Computed properties of Cs2KInF4 (Cm)

This crystal was built from Cs3TlF4 (R3m; itself a constructed crystal) by replacing Tl by In, then replacing 33.3% of the Cs by K in an ordered pattern.

How was it computed?
r2SCAN: meta-GGA DFT (VASP), gave the structure
HSE06: hybrid DFT (VASP), relaxed for itself

Computing times, on virtual CPUs of a shared Intel Xeon server
Method | k-points | One run
r2SCAN (VASP) | 4×4×4 | not given
SCAN (GPAW) | 4×4×4 | 8.1 min on 2 CPUs
TASK (VASP) | 4×4×4 | not given
DD-r2SCANH (VASP) | 3×3×3 | not given
HSE06 (VASP) | 3×3×3 | not given
One run is the wall time to compute the 8-atom cell from scratch, at fixed geometry with those k-points, plus any analysis of its bands, orbitals and charges, which differs between methods. One run of DD-r2SCANH (VASP) leaves out the run for its permittivity. Semilocal runs correct the energies, forces and stresses of HSE06 (VASP) for a coarse k-mesh, and a single run's time leaves them out.

The HSE06 k-mesh is coarse, which can put its gap about 0.05 eV off.

Where are the atoms?
data_Cs2KInF4
_symmetry_space_group_name_H-M 'Cm'
_symmetry_Int_Tables_number 8
_cell_length_a 8.141
_cell_length_b 8.57
_cell_length_c 5.71
_cell_angle_alpha 90
_cell_angle_beta 90.17
_cell_angle_gamma 90
loop_
_atom_site_label
_atom_site_fract_x
_atom_site_fract_y
_atom_site_fract_z
F1 0.1644 0 0.8343
F2 0.6858 0 0.9462
F3 0.3647 0.326 0.3323
K1 0.1421 0 0.332
Cs1 0.4216 0.2436 0.8318
In1 0.6636 0 0.3306

What does the calculation predict?
Property | r2SCAN | HSE06
Band gap (eV) | 3.50 | 3.94
Formation energy (eV/atom) | −2.633 | −2.487
Volume per atom (Å³) | 24.90 | 25.84
Bulk modulus (GPa) | 20 | n/a

In r2SCAN the gap is indirect; the valence edge is mainly In s and F p. The hybrid DD-r2SCANH in the program VASP disagrees on the band gap, giving 5.66 eV. LDA in the program Quantum ESPRESSO disagrees on the volume per atom, giving 22.28 Å³. TASK in the program GPAW has no result, as it didn't converge within the allowed steps.

What is known of its stability?
At 0 K, PBEsol in the program GPAW finds no imaginary vibration at the zone centre, though the machine-learned potential PET-MAD-S 1.6+D3(BJ) finds it unstable, with imaginary vibration in a supercell of 64 atoms (down to 61i cm⁻¹). Its r2SCAN energy of mixing from Cs3InF4 and K3InF4 in the R3m structure is +27 meV/atom.